Relaxed point defects in HgSe31Mg30Zn (Cm)

Each is one defect in a periodic cell, named by the atoms that it adds and removes. Nearby atoms may have rearranged, and its site needn't be the most stable one. Unless it was free, the lattice is the bulk crystal's, which may come from another functional.

One interstitial Se atom (HgMg30Se32Zn, charge -1, atomic moments summing to 0.6 μB), relaxed in r2SCAN+rVV10:
64
Lattice="0.0015 0 -10.8897 -7.7106 -7.7074 0.0011 -7.7106 7.7074 0.0011" pbc="T T T"
Se -5.734 -5.727 -8.276
Mg -7.801 -3.891 -8.279
Mg -3.926 -3.898 -8.276
Se -2.115 -2.063 -8.274
Se -5.886 -1.951 -8.277
Se -9.728 -1.901 -8.278
Zn -11.683 -0.017 -8.282
Mg -7.793 -0.034 -8.277
Mg -3.933 -0.033 -8.279
Hg -0.068 -0.034 -8.291
Se -9.717 1.844 -8.278
Se -5.884 1.885 -8.277
Se -2.114 1.999 -8.274
Mg -7.795 3.831 -8.279
Mg -3.926 3.833 -8.275
Se -5.726 5.673 -8.276
Mg -5.865 -5.828 -5.567
Se -7.79 -3.887 -5.56
Mg -9.726 -1.958 -5.563
Mg -5.863 -1.964 -5.56
Mg -2.003 -1.953 -5.561
Se -11.64 -0.032 -5.577
Se -3.939 -0.033 -5.558
Mg -9.726 1.893 -5.563
Mg -5.862 1.899 -5.56
Mg -2.004 1.888 -5.561
Se -7.79 3.821 -5.559
Mg -5.866 5.763 -5.567
Se -3.939 -3.887 -5.528
Se -7.79 -0.032 -5.546
Se -3.938 3.824 -5.529
Se -0.086 -0.032 -5.416
Se -5.841 -5.789 -2.832
Mg -7.795 -3.895 -2.833
Mg -3.936 -3.887 -2.836
Se -9.712 -1.952 -2.832
Se -5.874 -1.953 -2.833
Se -2.033 -1.981 -2.832
Mg -11.655 -0.032 -2.835
Mg -7.795 -0.033 -2.834
Mg -3.932 -0.032 -2.835
Mg -0.08 -0.031 -2.846
Se -9.711 1.887 -2.832
Se -5.874 1.888 -2.833
Se -2.033 1.917 -2.832
Mg -7.794 3.831 -2.833
Mg -3.936 3.823 -2.836
Se -5.841 5.726 -2.832
Se -0.082 -0.032 -0.275
Mg -5.863 -5.821 -0.103
Se -7.791 -3.885 -0.107
Se -3.937 -3.885 -0.143
Mg -9.725 -1.956 -0.101
Mg -5.867 -1.963 -0.106
Mg -2.01 -1.958 -0.11
Se -11.64 -0.032 -0.094
Se -7.79 -0.032 -0.122
Se -3.944 -0.033 -0.111
Mg -9.726 1.892 -0.1
Mg -5.866 1.898 -0.106
Mg -2.01 1.893 -0.109
Se -7.791 3.82 -0.107
Se -3.937 3.821 -0.142
Mg -5.863 5.758 -0.103

One interstitial Se atom (HgMg30Se32Zn, charge -3, atomic moments summing to 0.5 μB), loosely relaxed in r2SCAN+rVV10:
64
Lattice="0.0015 0 -10.8897 -7.7106 -7.7074 0.0011 -7.7106 7.7074 0.0011" pbc="T T T"
Se -5.736 -5.627 -8.276
Mg -7.79 -3.904 -8.278
Mg -3.93 -3.899 -8.276
Se -2.167 -2.109 -8.282
Se -9.663 -1.959 -8.273
Se -5.887 -1.903 -8.279
Zn -11.718 -0.04 -8.269
Mg -7.811 -0.031 -8.274
Mg -3.901 -0.032 -8.284
Hg -0.047 -0.035 -8.273
Se -5.881 1.84 -8.278
Se -9.666 1.894 -8.273
Se -2.165 2.045 -8.282
Mg -7.79 3.839 -8.279
Mg -3.927 3.834 -8.276
Se -5.738 5.559 -8.276
Mg -5.867 -5.839 -5.595
Mg -9.733 -1.954 -5.575
Mg -5.856 -1.967 -5.571
Mg -1.983 -1.94 -5.589
Mg -9.732 1.89 -5.574
Mg -5.858 1.905 -5.57
Mg -1.982 1.879 -5.587
Mg -5.866 5.777 -5.595
Se -7.79 -3.875 -5.536
Se -3.932 -3.881 -5.508
Se -11.63 -0.03 -5.502
Se -7.779 -0.032 -5.532
Se -3.936 -0.03 -5.549
Se -7.791 3.815 -5.536
Se -3.933 3.817 -5.509
Se -0.077 -0.031 -5.353
Se -5.84 -5.76 -2.833
Mg -7.794 -3.898 -2.832
Mg -3.937 -3.887 -2.836
Se -9.695 -1.96 -2.829
Se -2.049 -1.991 -2.837
Se -5.875 -1.937 -2.835
Mg -11.664 -0.032 -2.828
Mg -7.801 -0.031 -2.832
Mg -3.922 -0.031 -2.837
Mg -0.075 -0.029 -2.848
Se -9.696 1.897 -2.829
Se -5.872 1.874 -2.834
Se -2.051 1.929 -2.838
Mg -7.793 3.835 -2.832
Mg -3.937 3.826 -2.836
Se -5.841 5.697 -2.833
Se -0.098 -0.032 -0.349
Se -3.938 -3.88 -0.165
Se -11.652 -0.031 -0.151
Se -3.938 3.813 -0.163
Mg -5.88 -5.836 -0.077
Se -7.796 -3.874 -0.128
Mg -9.741 -1.952 -0.084
Mg -5.866 -1.968 -0.098
Mg -2.001 -1.948 -0.096
Se -7.788 -0.033 -0.131
Se -3.954 -0.031 -0.127
Mg -9.739 1.888 -0.084
Mg -5.867 1.903 -0.097
Mg -1.999 1.885 -0.095
Se -7.797 3.812 -0.129
Mg -5.879 5.774 -0.076

Mg in place of one Hg atom (Mg31Se31Zn, charge +2), loosely relaxed in r2SCAN+rVV10:
63
Lattice="0.0015 0 -10.8897 -7.7106 -7.7074 0.0011 -7.7106 7.7074 0.0011" pbc="T T T"
Se -13.54 -1.85 -8.276
Se -1.888 -1.869 -8.276
Se -13.537 1.852 -8.277
Se -1.891 1.872 -8.278
Mg -3.877 -3.86 -8.208
Mg -7.731 -3.842 -8.21
Se -9.694 -1.907 -8.23
Se -5.798 -1.94 -8.229
Zn -11.568 -0.002 -8.196
Mg -7.74 0 -8.206
Mg -3.89 -0.001 -8.211
Se -9.695 1.908 -8.23
Se -5.797 1.94 -8.229
Mg -7.731 3.841 -8.21
Mg -3.878 3.862 -8.207
Mg -0.013 0.002 -8.006
Mg -5.8 -5.78 -5.505
Se -7.731 -3.873 -5.501
Se -3.882 -3.856 -5.5
Mg -9.659 -1.916 -5.498
Mg -5.813 -1.917 -5.494
Mg -1.96 -1.935 -5.495
Se -11.608 0.002 -5.532
Se -7.734 0.001 -5.494
Se -3.856 0.001 -5.499
Se -0.031 0 -5.517
Mg -9.658 1.918 -5.498
Mg -5.813 1.919 -5.494
Mg -1.958 1.935 -5.496
Se -7.731 3.876 -5.5
Se -3.88 3.856 -5.5
Mg -5.798 5.781 -5.507
Mg -0.02 0.001 -2.992
Mg -7.734 -3.845 -2.779
Mg -3.877 -3.85 -2.79
Se -9.676 -1.935 -2.756
Se -5.797 -1.936 -2.755
Mg -11.583 0.001 -2.775
Mg -7.738 0.002 -2.783
Mg -3.886 0.001 -2.78
Se -9.677 1.936 -2.755
Se -5.797 1.938 -2.755
Mg -7.735 3.846 -2.778
Mg -3.877 3.852 -2.791
Se -5.846 -5.827 -2.701
Se -1.904 -1.883 -2.706
Se -1.905 1.885 -2.707
Se -5.847 5.829 -2.702
Se -3.88 -3.853 -0.057
Se -7.732 0.002 -0.051
Mg -2.091 2.071 -0.053
Se -3.878 3.854 -0.056
Mg -5.659 -5.64 -0.047
Se -7.73 -3.942 -0.043
Mg -2.093 -2.071 -0.05
Mg -9.655 -1.911 -0.042
Mg -5.818 -1.916 -0.046
Se -11.674 0.002 -0.009
Se -3.782 0.001 -0.048
Mg -9.655 1.916 -0.042
Mg -5.818 1.918 -0.046
Se -7.729 3.947 -0.044
Mg -5.657 5.642 -0.046

Mg in place of one Hg atom (Mg31Se31Zn, charge +1, atomic moments summing to 0.2 μB), loosely relaxed in r2SCAN+rVV10:
63
Lattice="0.0015 0 -10.8897 -7.7106 -7.7074 0.0011 -7.7106 7.7074 0.0011" pbc="T T T"
Mg -3.879 -3.863 -8.212
Mg -7.73 -3.849 -8.212
Se -13.516 -1.873 -8.245
Se -9.685 -1.906 -8.225
Se -5.802 -1.934 -8.222
Se -1.917 -1.896 -8.249
Zn -11.575 0 -8.213
Mg -7.74 0.001 -8.211
Mg -3.885 0.001 -8.214
Mg -0.014 0.001 -8.172
Se -13.516 1.874 -8.245
Se -9.685 1.908 -8.225
Se -5.802 1.936 -8.222
Se -1.917 1.898 -8.249
Mg -7.73 3.851 -8.212
Mg -3.879 3.864 -8.212
Mg -5.804 -5.787 -5.504
Se -7.732 -3.864 -5.497
Se -3.878 -3.853 -5.495
Mg -9.662 -1.919 -5.499
Mg -5.809 -1.922 -5.495
Mg -1.951 -1.926 -5.494
Se -11.597 0.001 -5.533
Se -7.733 0.001 -5.494
Se -3.865 0.001 -5.496
Se -0.029 0.001 -5.522
Mg -9.662 1.921 -5.499
Mg -5.809 1.924 -5.494
Mg -1.951 1.928 -5.494
Se -7.731 3.866 -5.497
Se -3.878 3.855 -5.495
Mg -5.803 5.789 -5.505
Mg -0.022 0.001 -2.873
Mg -3.877 -3.852 -2.777
Mg -7.734 -3.85 -2.775
Se -9.67 -1.929 -2.763
Se -5.801 -1.932 -2.763
Mg -11.587 0.001 -2.774
Mg -7.737 0.001 -2.777
Mg -3.882 0.001 -2.775
Se -9.67 1.931 -2.763
Se -5.801 1.934 -2.763
Mg -7.734 3.852 -2.775
Mg -3.877 3.854 -2.777
Se -5.827 -5.808 -2.73
Se -1.924 -1.901 -2.732
Se -1.924 1.903 -2.732
Se -5.827 5.809 -2.731
Se -3.88 -3.854 -0.053
Se -7.73 0.001 -0.051
Se -3.88 3.856 -0.053
Mg -5.749 -5.731 -0.041
Se -7.731 -3.904 -0.044
Mg -2.009 -1.987 -0.049
Mg -9.66 -1.918 -0.042
Mg -5.811 -1.923 -0.046
Se -11.632 0.001 -0.012
Se -3.823 0.001 -0.047
Mg -9.66 1.92 -0.043
Mg -5.81 1.924 -0.046
Mg -2.009 1.989 -0.049
Se -7.731 3.905 -0.044
Mg -5.749 5.734 -0.041

Mg in place of one Se atom (HgMg31Se30Zn, charge +2), loosely relaxed in r2SCAN+rVV10:
63
Lattice="0.0015 0 -10.8897 -7.7106 -7.7074 0.0011 -7.7106 7.7074 0.0011" pbc="T T T"
Se -11.629 0.016 -10.86
Se -3.861 0.001 -10.87
Hg -7.817 -7.555 -10.77
Se -3.897 3.876 -10.847
Mg -2.104 2.068 -10.554
Se -5.837 -5.782 -8.233
Mg -7.698 -3.795 -8.2
Mg -3.895 -3.845 -8.166
Se -9.714 -1.967 -8.2
Se -5.844 -1.915 -8.168
Se -1.972 -1.877 -8.212
Se -13.656 -1.751 -8.235
Mg -3.971 -0.072 -8.192
Zn -11.631 0.038 -8.193
Mg -7.769 0.015 -8.183
Se -9.689 1.917 -8.198
Se -5.745 1.97 -8.198
Mg -7.758 3.877 -8.19
Mg -4.095 4.088 -8.156
Mg -0.299 0.269 -8.009
Mg -5.795 -5.771 -5.479
Se -7.783 -3.899 -5.495
Se -3.901 -3.84 -5.466
Mg -9.671 -1.909 -5.474
Mg -5.826 -1.912 -5.454
Mg -1.973 -1.936 -5.467
Se -11.615 0.002 -5.539
Se -7.744 0.01 -5.474
Se -3.831 0.056 -5.502
Se -0.085 0.058 -5.473
Mg -9.676 1.936 -5.475
Mg -5.826 1.932 -5.468
Se -3.874 3.845 -5.496
Se -7.737 3.886 -5.48
Mg -5.833 5.815 -5.488
Mg -1.985 1.963 -5.181
Mg -0.005 0.001 -2.859
Mg -3.883 -3.842 -2.767
Mg -11.583 0.009 -2.76
Mg -7.74 3.856 -2.757
Se -5.82 -5.796 -2.714
Mg -7.744 -3.85 -2.731
Se -9.679 -1.932 -2.738
Se -5.811 -1.918 -2.747
Se -1.933 -1.89 -2.702
Mg -7.745 0.011 -2.75
Mg -3.889 0.014 -2.726
Se -9.678 1.937 -2.741
Se -5.799 1.944 -2.734
Mg -3.879 3.856 -2.727
Se -5.808 5.806 -2.735
Se -1.932 1.902 -2.549
Se -7.721 -3.891 0.001
Se -3.886 -3.835 -0.026
Mg -2.093 -2.05 -0.021
Mg -13.441 -1.978 -0.044
Mg -9.659 -1.9 -0.025
Mg -5.837 -1.902 -0.011
Se -7.746 0.01 -0.017
Mg -9.656 1.926 -0.02
Mg -5.836 1.926 -0.027
Mg -13.35 2.066 -0.042
Se -7.742 3.923 -0.022

Mg in place of one Se atom (HgMg31Se30Zn, charge +4), loosely relaxed in r2SCAN+rVV10:
63
Lattice="0.0015 0 -10.8897 -7.7106 -7.7074 0.0011 -7.7106 7.7074 0.0011" pbc="T T T"
Se -3.944 -3.812 -10.87
Se -7.741 0.014 -10.876
Se -7.76 3.958 -10.887
Se -7.837 -3.989 -10.822
Se -11.687 0.032 -10.777
Se -3.732 0.107 -10.809
Se -3.907 3.881 -10.83
Se -6.044 -5.805 -8.227
Mg -3.916 -3.85 -8.152
Mg -7.633 -3.672 -8.151
Se -9.694 -1.99 -8.188
Se -13.547 -1.854 -8.22
Se -5.815 -1.907 -8.198
Se -1.9 -1.709 -8.236
Mg -4.052 -0.097 -8.154
Zn -11.537 0.006 -8.164
Mg -7.779 0.04 -8.158
Se -9.728 1.957 -8.196
Se -5.74 1.963 -8.184
Mg -7.759 3.872 -8.17
Mg -4.062 4.045 -8.13
Mg -7.576 7.57 -7.935
Se -11.648 0.031 -5.561
Mg -5.819 -5.738 -5.455
Se -7.802 -3.871 -5.49
Se -3.923 -3.808 -5.475
Se -7.756 0.026 -5.463
Se -3.847 0.075 -5.514
Se -0.106 0.074 -5.499
Mg -9.686 1.956 -5.452
Se -7.76 3.917 -5.468
Se -3.873 3.853 -5.493
Mg -9.688 -1.874 -5.446
Mg -5.847 -1.883 -5.438
Mg -1.995 -1.914 -5.443
Mg -5.854 1.955 -5.442
Mg -5.815 5.794 -5.441
Mg -2.004 1.986 -5.239
Mg -0.019 0.006 -2.968
Mg -3.902 -3.837 -2.755
Mg -3.925 3.899 -2.758
Se -5.863 -5.795 -2.675
Mg -7.752 -3.808 -2.736
Se -13.553 -1.861 -2.694
Se -9.708 -1.911 -2.705
Se -5.82 -1.907 -2.699
Se -1.948 -1.856 -2.675
Mg -11.597 0.037 -2.74
Mg -7.768 0.036 -2.737
Mg -3.917 0.024 -2.739
Se -1.934 1.92 -2.712
Se -9.71 1.956 -2.716
Se -5.805 1.959 -2.709
Mg -7.764 3.862 -2.742
Mg -2.166 2.152 -0.25
Mg -5.69 -5.631 -0.007
Mg -2.131 -2.077 -0.016
Mg -9.686 -1.865 -0.003
Mg -5.856 -1.88 -0.013
Hg -0.108 0.025 -0.01
Mg -9.678 1.936 -0.016
Mg -5.864 1.952 -0.008
Mg -5.689 5.673 -0.031

Mg in place of one Se atom (HgMg31Se30Zn, charge -2), loosely relaxed in r2SCAN+rVV10:
63
Lattice="0.0015 0 -10.8897 -7.7106 -7.7074 0.0011 -7.7106 7.7074 0.0011" pbc="T T T"
Mg -9.672 -1.962 -10.879
Se -4.006 -0.046 -10.88
Mg -5.864 1.928 -10.881
Mg -12.761 2.407 -10.85
Mg -10.59 4.347 -10.866
Hg -7.07 -6.954 -10.808
Mg -5.827 -2.076 -10.801
Mg -2.082 2.024 -10.845
Mg -1.446 -0.854 -10.68
Se -2.136 -2.079 -8.458
Mg -7.805 -3.987 -8.193
Se -9.709 -1.931 -8.162
Zn -11.773 -0.043 -8.241
Mg -7.808 -0.047 -8.162
Mg -3.941 -0.021 -8.166
Se -9.712 1.888 -8.221
Se -5.897 1.883 -8.16
Se -2.106 1.946 -8.151
Mg -7.788 3.851 -8.203
Mg -3.947 3.855 -8.164
Se -5.844 5.727 -8.211
Se -5.904 -1.938 -8.084
Se -13.489 1.916 -8.052
Mg -4.052 -3.888 -8.031
Mg -5.875 -5.871 -5.465
Mg -9.714 -1.968 -5.479
Mg -1.953 -1.911 -5.527
Se -11.615 -0.051 -5.476
Se -7.747 -0.032 -5.452
Mg -9.692 1.852 -5.529
Mg -5.847 1.907 -5.463
Mg -1.982 1.878 -5.5
Se -7.802 3.855 -5.46
Mg -5.876 5.81 -5.543
Se -7.783 -3.888 -5.444
Se -3.811 -3.801 -5.419
Mg -5.865 -1.977 -5.431
Se -3.905 -0.068 -5.434
Se -0.131 -0.073 -5.374
Se -3.954 3.821 -5.423
Se -5.813 -5.791 -2.803
Se -9.695 -1.981 -2.765
Mg -11.632 -0.054 -2.76
Mg -7.745 -0.092 -2.762
Mg -0.055 -0.033 -2.759
Se -9.632 1.823 -2.843
Mg -11.595 3.71 -2.808
Mg -3.927 3.823 -2.751
Se -5.875 5.741 -2.752
Mg -7.785 -3.923 -2.72
Se -5.811 -2.017 -2.723
Mg -3.936 -0.05 -2.699
Se -5.855 1.88 -2.744
Se -2.013 1.865 -2.735
Mg -7.785 3.813 -2.737
Se -2.056 -2.012 -2.357
Mg -9.567 1.658 -0.107
Se -3.981 3.831 -0.058
Se -7.864 -3.832 -0.025
Se -11.494 -0.109 -0.033
Se -7.658 -0.073 -0.026
Se -7.816 3.872 -0.034
Mg -5.803 5.799 -0.012

Mg in place of one Se atom (HgMg31Se30Zn, charge +3, atomic moments summing to 0.3 μB), loosely relaxed in r2SCAN+rVV10:
63
Lattice="0.0015 0 -10.8897 -7.7106 -7.7074 0.0011 -7.7106 7.7074 0.0011" pbc="T T T"
Se -7.778 -3.922 -10.863
Se -3.819 0.051 -10.85
Hg -7.839 -7.573 -10.788
Se -11.665 0.029 -10.812
Se -3.916 3.893 -10.841
Se -5.929 -5.784 -8.225
Mg -3.905 -3.844 -8.154
Mg -7.649 -3.733 -8.182
Se -9.705 -1.978 -8.194
Se -5.829 -1.903 -8.182
Se -13.611 -1.799 -8.225
Se -1.946 -1.81 -8.218
Mg -4.008 -0.082 -8.18
Zn -11.562 0.008 -8.169
Mg -7.771 0.031 -8.169
Se -9.715 1.933 -8.196
Se -5.745 1.97 -8.191
Mg -7.762 3.872 -8.181
Mg -4.078 4.062 -8.147
Mg -0.03 0.012 -7.963
Mg -5.811 -5.752 -5.462
Se -7.798 -3.881 -5.495
Se -3.918 -3.821 -5.466
Mg -9.684 -1.887 -5.456
Se -11.634 0.019 -5.546
Se -7.757 0.023 -5.467
Se -3.844 0.069 -5.509
Se -0.099 0.068 -5.467
Mg -5.846 1.946 -5.455
Mg -9.687 1.951 -5.462
Se -7.754 3.902 -5.474
Se -3.878 3.851 -5.496
Mg -5.827 5.806 -5.461
Mg -5.843 -1.891 -5.449
Mg -1.991 -1.922 -5.449
Mg -1.996 1.975 -5.217
Mg -0.013 -0.003 -2.888
Mg -3.897 -3.836 -2.756
Se -5.844 -5.793 -2.691
Mg -7.749 -3.822 -2.737
Se -13.535 -1.882 -2.721
Se -9.699 -1.918 -2.723
Se -5.822 -1.909 -2.728
Se -1.947 -1.872 -2.688
Mg -11.593 0.026 -2.745
Mg -7.763 0.027 -2.742
Mg -3.911 0.018 -2.736
Se -9.699 1.949 -2.73
Se -5.809 1.955 -2.723
Mg -7.758 3.863 -2.749
Mg -3.91 3.883 -2.744
Se -1.941 1.917 -2.623
Mg -5.663 -5.623 -0.021
Se -3.917 -3.812 0.001
Mg -2.111 -2.053 -0.02
Mg -9.681 -1.874 -0.017
Mg -5.852 -1.879 -0.016
Se -7.754 0.02 -0.001
Mg -9.675 1.94 -0.02
Mg -5.859 1.945 -0.017
Mg -2.146 2.117 -0.03
Se -7.759 3.944 -0.011
Mg -5.731 5.716 -0.048

Mg in place of one Se atom (HgMg31Se30Zn, charge -1, atomic moments summing to 0.3 μB), loosely relaxed in r2SCAN+rVV10:
63
Lattice="0.0015 0 -10.8897 -7.7106 -7.7074 0.0011 -7.7106 7.7074 0.0011" pbc="T T T"
Mg -9.635 -2.015 -10.883
Mg -13.453 -1.902 -10.869
Se -4.044 -0.038 -10.867
Mg -5.865 1.916 -10.876
Mg -2.109 2.02 -10.86
Mg -10.546 4.33 -10.87
Hg -7.105 -6.983 -10.815
Mg -5.81 -2.089 -10.843
Mg -1.532 -0.809 -10.613
Se -2.145 -2.085 -8.439
Mg -7.817 -3.984 -8.181
Se -9.718 -1.921 -8.172
Zn -11.754 -0.056 -8.24
Mg -7.802 -0.053 -8.152
Mg -3.969 -0.008 -8.154
Se -9.703 1.877 -8.186
Se -5.905 1.889 -8.153
Se -2.113 1.944 -8.162
Mg -7.778 3.845 -8.186
Mg -3.951 3.854 -8.163
Se -5.837 5.74 -8.218
Se -5.903 -1.968 -8.116
Se -13.478 1.907 -8.14
Mg -4.031 -3.918 -8.029
Mg -1.955 -1.907 -5.646
Se -7.778 -3.893 -5.454
Mg -9.714 -1.974 -5.481
Se -11.616 -0.045 -5.483
Mg -13.584 1.834 -5.512
Mg -9.692 1.861 -5.491
Mg -5.856 1.906 -5.455
Mg -1.992 1.883 -5.508
Mg -5.883 5.819 -5.532
Se -3.819 -3.81 -5.428
Mg -5.869 -1.97 -5.448
Se -3.908 -0.066 -5.43
Se -0.132 -0.069 -5.407
Se -7.763 -0.029 -5.441
Se -3.972 3.838 -5.415
Se -7.803 3.868 -5.442
Se -5.798 -5.783 -2.831
Se -9.695 -1.982 -2.757
Mg -7.766 -0.066 -2.759
Mg -11.63 -0.043 -2.75
Mg -0.074 0.001 -2.81
Se -9.668 1.872 -2.783
Mg -11.634 3.777 -2.836
Mg -7.779 -3.923 -2.74
Se -5.831 -2.001 -2.74
Mg -3.939 -0.047 -2.696
Se -5.862 1.892 -2.736
Se -2.016 1.872 -2.736
Mg -7.788 3.835 -2.72
Mg -3.946 3.838 -2.749
Se -5.901 5.792 -2.682
Se -2.05 -1.996 -2.322
Se -3.97 3.826 -0.063
Se -7.786 -3.938 -0.017
Se -11.441 -0.134 -0.016
Se -7.661 -0.112 -0.029
Mg -9.532 1.644 -0.037
Mg -12.715 2.34 0.003
Se -7.772 3.874 -0.008

Hg in place of one Mg atom (Hg2Mg29Se31Zn, charge +2), relaxed in r2SCAN+rVV10:
63
Lattice="0.0015 0 -10.8897 -7.7106 -7.7074 0.0011 -7.7106 7.7074 0.0011" pbc="T T T"
Se -11.654 0 -10.851
Hg -15.358 -0.001 -9.478
Mg -7.745 -3.864 -8.179
Mg -3.874 -3.863 -8.176
Se -13.513 -1.891 -8.207
Se -9.689 -1.904 -8.211
Se -5.816 -1.938 -8.212
Se -1.937 -1.896 -8.219
Zn -11.624 0 -8.158
Mg -7.752 0.001 -8.17
Mg -3.882 -0.001 -8.184
Se -13.516 1.89 -8.205
Se -9.688 1.903 -8.212
Se -5.814 1.938 -8.213
Se -1.933 1.895 -8.215
Mg -7.747 3.864 -8.181
Mg -3.879 3.864 -8.175
Mg -5.845 -5.818 -5.491
Se -7.743 -3.858 -5.469
Se -3.888 -3.853 -5.468
Mg -9.671 -1.925 -5.478
Mg -5.821 -1.924 -5.47
Mg -1.928 -1.889 -5.457
Se -11.592 0.001 -5.513
Se -7.745 0.001 -5.469
Se -3.89 0 -5.476
Se -0.03 0 -5.467
Mg -9.67 1.924 -5.479
Mg -5.819 1.927 -5.471
Mg -1.929 1.89 -5.45
Se -7.743 3.859 -5.472
Se -3.888 3.854 -5.468
Mg -5.844 5.819 -5.499
Mg -7.745 -3.865 -2.759
Mg -3.903 -3.852 -2.763
Mg -11.601 0.001 -2.756
Mg -7.744 -0.001 -2.77
Mg -3.892 0 -2.768
Mg -7.746 3.866 -2.762
Mg -3.897 3.851 -2.764
Se -5.82 -5.816 -2.709
Se -9.688 -1.928 -2.726
Se -5.821 -1.935 -2.729
Se -1.956 -1.921 -2.723
Se -9.686 1.93 -2.727
Se -5.821 1.938 -2.731
Se -1.956 1.922 -2.721
Se -5.825 5.821 -2.714
Hg -0.127 0.001 -1.479
Mg -5.7 -5.671 -0.004
Se -7.74 -3.931 -0.022
Se -3.891 -3.855 -0.028
Mg -2.079 -2.042 -0.031
Mg -9.661 -1.921 -0.016
Mg -5.828 -1.921 -0.028
Se -7.743 0.001 -0.028
Se -3.827 0 -0.028
Mg -9.662 1.922 -0.016
Mg -5.829 1.923 -0.029
Mg -2.078 2.039 -0.032
Se -7.739 3.932 -0.026
Se -3.89 3.856 -0.029
Mg -5.701 5.674 -0.004

Hg in place of one Mg atom (Hg2Mg29Se31Zn, charge -2), relaxed in r2SCAN+rVV10:
63
Lattice="0.0015 0 -10.8897 -7.7106 -7.7074 0.0011 -7.7106 7.7074 0.0011" pbc="T T T"
Mg -2.02 -1.971 -10.848
Mg -2.02 1.972 -10.848
Hg -0.242 0.002 -9.38
Mg -7.78 -3.9 -8.174
Mg -3.928 -3.898 -8.172
Se -13.47 -1.942 -8.231
Se -9.686 -1.871 -8.217
Se -5.865 -1.918 -8.205
Zn -11.7 0 -8.163
Mg -7.765 0 -8.184
Mg -3.856 0.001 -8.153
Se -13.469 1.942 -8.231
Se -9.685 1.872 -8.217
Se -5.864 1.918 -8.205
Mg -7.78 3.901 -8.174
Mg -3.929 3.899 -8.172
Se -2.109 -2.055 -8.127
Se -2.109 2.057 -8.126
Mg -5.896 -5.869 -5.49
Se -3.89 -3.855 -5.471
Se -7.742 -3.826 -5.474
Mg -9.691 -1.939 -5.481
Mg -5.801 -1.943 -5.465
Mg -1.88 -1.845 -5.453
Se -11.569 0 -5.514
Se -7.743 0 -5.471
Se -3.919 0 -5.451
Se -0.038 0 -5.464
Mg -1.88 1.846 -5.453
Mg -9.691 1.94 -5.481
Mg -5.801 1.944 -5.465
Se -7.742 3.826 -5.474
Se -3.89 3.856 -5.471
Mg -5.895 5.869 -5.49
Se -5.65 -5.635 -2.81
Mg -7.716 -3.91 -2.766
Mg -3.832 -3.815 -2.77
Mg -11.637 0 -2.778
Mg -7.731 0 -2.758
Mg -3.83 3.814 -2.77
Mg -7.716 3.91 -2.766
Se -5.649 5.634 -2.811
Se -1.996 -1.975 -2.704
Se -9.627 -1.908 -2.733
Se -5.824 -1.898 -2.721
Mg -3.825 0 -2.748
Se -9.627 1.909 -2.733
Se -5.823 1.9 -2.721
Se -1.995 1.975 -2.704
Hg -15.239 -0.002 -1.557
Mg -5.755 -5.747 -0.092
Mg -5.755 5.747 -0.092
Se -7.74 -3.919 -0.018
Se -3.893 -3.857 -0.03
Mg -9.681 -1.929 -0.027
Mg -5.817 -1.936 -0.015
Se -11.628 0 -0.013
Se -7.743 0 -0.027
Se -3.857 0.001 -0.002
Mg -9.681 1.929 -0.027
Mg -5.817 1.936 -0.015
Se -7.74 3.919 -0.018
Se -3.893 3.858 -0.03

Hg in place of one Mg atom (Hg2Mg29Se31Zn, charge +1, atomic moments summing to 0.6 μB), relaxed in r2SCAN+rVV10:
63
Lattice="0.0015 0 -10.8897 -7.7106 -7.7074 0.0011 -7.7106 7.7074 0.0011" pbc="T T T"
Se -11.653 0 -10.864
Hg -15.362 0 -9.474
Mg -7.745 -3.863 -8.177
Mg -3.871 -3.852 -8.186
Se -13.508 -1.884 -8.207
Se -9.689 -1.905 -8.207
Se -5.815 -1.936 -8.209
Se -1.93 -1.898 -8.219
Zn -11.613 -0.001 -8.16
Mg -7.748 0 -8.183
Mg -3.877 0 -8.185
Se -13.509 1.883 -8.207
Se -9.689 1.905 -8.207
Se -5.815 1.936 -8.21
Se -1.929 1.898 -8.218
Mg -7.745 3.863 -8.178
Mg -3.872 3.852 -8.187
Mg -5.837 -5.811 -5.478
Se -7.742 -3.861 -5.47
Se -3.889 -3.853 -5.469
Mg -9.675 -1.926 -5.474
Mg -5.818 -1.928 -5.473
Mg -1.936 -1.899 -5.469
Se -11.597 0 -5.5
Se -7.745 0 -5.469
Se -3.887 0 -5.475
Se -0.034 0 -5.471
Mg -9.675 1.927 -5.475
Mg -5.818 1.929 -5.474
Mg -1.937 1.9 -5.467
Se -7.742 3.862 -5.471
Se -3.889 3.854 -5.468
Mg -5.837 5.811 -5.481
Mg -7.746 -3.865 -2.76
Mg -3.904 -3.864 -2.754
Mg -11.611 0 -2.752
Mg -7.751 0 -2.759
Mg -3.895 0 -2.766
Mg -7.746 3.866 -2.761
Mg -3.904 3.864 -2.754
Se -5.835 -5.809 -2.711
Se -9.682 -1.929 -2.729
Se -5.821 -1.933 -2.732
Se -1.959 -1.916 -2.724
Se -9.681 1.929 -2.729
Se -5.821 1.934 -2.733
Se -1.96 1.917 -2.724
Se -5.836 5.811 -2.713
Hg -0.117 0 -1.473
Mg -5.694 -5.671 -0.02
Se -7.742 -3.925 -0.02
Se -3.891 -3.854 -0.029
Mg -2.081 -2.042 -0.021
Mg -9.664 -1.913 -0.017
Mg -5.829 -1.918 -0.025
Se -7.742 0 -0.028
Se -3.828 0 -0.029
Mg -9.664 1.914 -0.018
Mg -5.829 1.918 -0.026
Mg -2.081 2.042 -0.021
Se -7.741 3.926 -0.021
Se -3.891 3.855 -0.029
Mg -5.694 5.673 -0.02
